Relaxed crystal structures

Hf4TeSe7 (P3m1), relaxed in r2SCAN+rVV10:
{"group": "P3m1", "cell": {"a": 7.557, "c": 6.336}, "sites": [["Hf", "1a", 0, 0, 0], ["Hf", "3d", 0.498, 0.502, -0.0078], ["Te", "1c", "2/3", "1/3", 0.2818], ["Se", "3d", 0.1671, 0.8329, 0.2403], ["Se", "1b", "1/3", "2/3", 0.7463], ["Se", "3d", 0.8336, 0.1664, 0.7531]]}

W4Te7Se (P63mc), relaxed in r2SCAN+rVV10:
{"group": "P6_3mc", "cell": {"a": 7.014, "c": 14.169}, "sites": [["W", "2b", "2/3", "1/3", 0.25], ["W", "6c", 0.1704, 0.8296, 0.2495], ["Se", "2b", "1/3", "2/3", 0.3625], ["Te", "6c", 0.8339, 0.1661, 0.3769], ["Te", "2b", "1/3", "2/3", 0.118], ["Te", "6c", 0.8336, 0.1664, 0.1227]]}

Zr4TeSe7 (P3m1), relaxed in r2SCAN+rVV10:
{"group": "P3m1", "cell": {"a": 7.627, "c": 6.308}, "sites": [["Zr", "1a", 0, 0, 0], ["Zr", "3d", 0.498, 0.502, -0.0098], ["Te", "1c", "2/3", "1/3", 0.2836], ["Se", "3d", 0.1671, 0.8329, 0.2422], ["Se", "1b", "1/3", "2/3", 0.7419], ["Se", "3d", 0.8337, 0.1663, 0.7493]]}

Hf2Se3 (Fddd), relaxed in r2SCAN+rVV10:
{"group": "Fddd", "origin": 2, "cell": {"a": 10.577, "b": 7.512, "c": 22.247}, "sites": [["Hf", "16g", 0.125, 0.125, 0.0394], ["Hf", "16g", 0.125, 0.125, 0.3717], ["Se", "16f", 0.125, 0.3819, 0.125], ["Se", "32h", 0.1318, 0.3643, 0.4606]]}

Zr2Se3 (Fddd), relaxed in r2SCAN+rVV10:
{"group": "Fddd", "origin": 2, "cell": {"a": 10.683, "b": 7.588, "c": 22.567}, "sites": [["Zr", "16g", 0.125, 0.125, 0.0389], ["Zr", "16g", 0.125, 0.125, 0.3724], ["Se", "16f", 0.125, 0.3816, 0.125], ["Se", "32h", 0.1323, 0.3651, 0.4605]]}

Hf2TeSe3 (P-3m1), relaxed in r2SCAN+rVV10:
{"group": "P-3m1", "cell": {"a": 7.606, "c": 6.437}, "sites": [["Hf", "1a", 0, 0, 0], ["Hf", "3e", 0.5, 0, 0], ["Te", "2d", "2/3", "1/3", 0.2861], ["Se", "6i", 0.1668, 0.8332, 0.2375]]}

Hf2TeSe3 (C2/m), relaxed in r2SCAN+rVV10:
{"group": "C2/m", "cell": {"a": 13.183, "b": 7.609, "c": 9.192, "beta": 135.64}, "sites": [["Hf", "4g", 0, 0.2559, 0], ["Hf", "4i", 0.2523, 0, 0.001], ["Te", "4i", 0.0587, 0, 0.2837], ["Se", "4i", 0.5359, 0, 0.2404], ["Se", "8j", 0.2848, 0.2471, 0.2374]]}

HfTeSe (C2/m), relaxed in r2SCAN+rVV10:
{"group": "I2/m", "cell": {"a": 6.683, "b": 3.871, "c": 13.133, "beta": 92.19}, "sites": [["Hf", "4i", 0.009, 0, 0.2498], ["Te", "4i", 0.6799, 0, 0.3863], ["Se", "4i", 0.3289, 0, 0.1351]]}

Ru4TeSe7 (R3), relaxed in r2SCAN+rVV10:
{"group": "R3", "cell": {"a": 8.554, "c": 10.311}, "sites": [["Ru", "3a", 0, 0, 0], ["Ru", "9b", 0.1697, 0.3387, 0.3321], ["Te", "3a", 0, 0, 0.376], ["Se", "3a", 0, 0, 0.6244], ["Se", "9b", 0.9135, 0.3272, 0.2065], ["Se", "9b", 0.0857, 0.675, 0.7918]]}

Ru4Te7Se (R3), relaxed in r2SCAN+rVV10:
{"group": "R3", "cell": {"a": 8.978, "c": 11.089}, "sites": [["Ru", "3a", 0, 0, 0], ["Ru", "9b", 0.1649, 0.3307, 0.3339], ["Se", "3a", 0, 0, 0.3771], ["Te", "3a", 0, 0, 0.6224], ["Te", "9b", 0.9172, 0.3353, 0.2089], ["Te", "9b", 0.0825, 0.6627, 0.7919]]}

Ru4TeSe7 (Pm), relaxed in r2SCAN+rVV10:
{"group": "Pm", "cell": {"a": 4.943, "b": 7.573, "c": 6.031, "beta": 89.17}, "sites": [["Ru", "1a", 0, 0, 0.995], ["Ru", "1b", 0.0083, 0.5, 0.0028], ["Ru", "2c", 0.5097, 0.2559, 0.5035], ["Te", "1a", 0.214, 0, 0.374], ["Se", "1a", 0.7847, 0, 0.6314], ["Se", "1b", 0.2218, 0.5, 0.3755], ["Se", "1b", 0.8066, 0.5, 0.6311], ["Se", "2c", 0.2961, 0.2518, 0.8743], ["Se", "2c", 0.7162, 0.2514, 0.127]]}

Ru4TeSe7 (P21), relaxed in r2SCAN+rVV10:
{"group": "P2_1", "cell": {"a": 12.033, "b": 6.015, "c": 6.016, "beta": 90.58}, "sites": [["Ru", "2a", 0.7474, 0, 0.754], ["Ru", "2a", 0.2557, 0.0035, 0.745], ["Ru", "2a", 0.0004, 0.4935, 0.742], ["Ru", "2a", 0.4998, 0.5025, 0.7494], ["Te", "2a", 0.9373, 0.3763, 0.1278], ["Se", "2a", 0.4405, 0.3817, 0.1286], ["Se", "2a", 0.0649, 0.6188, 0.3739], ["Se", "2a", 0.557, 0.6235, 0.3718], ["Se", "2a", 0.8083, 0.6196, 0.6322], ["Se", "2a", 0.312, 0.6221, 0.6268], ["Se", "2a", 0.1926, 0.3791, 0.8645], ["Se", "2a", 0.6877, 0.3813, 0.8713]]}
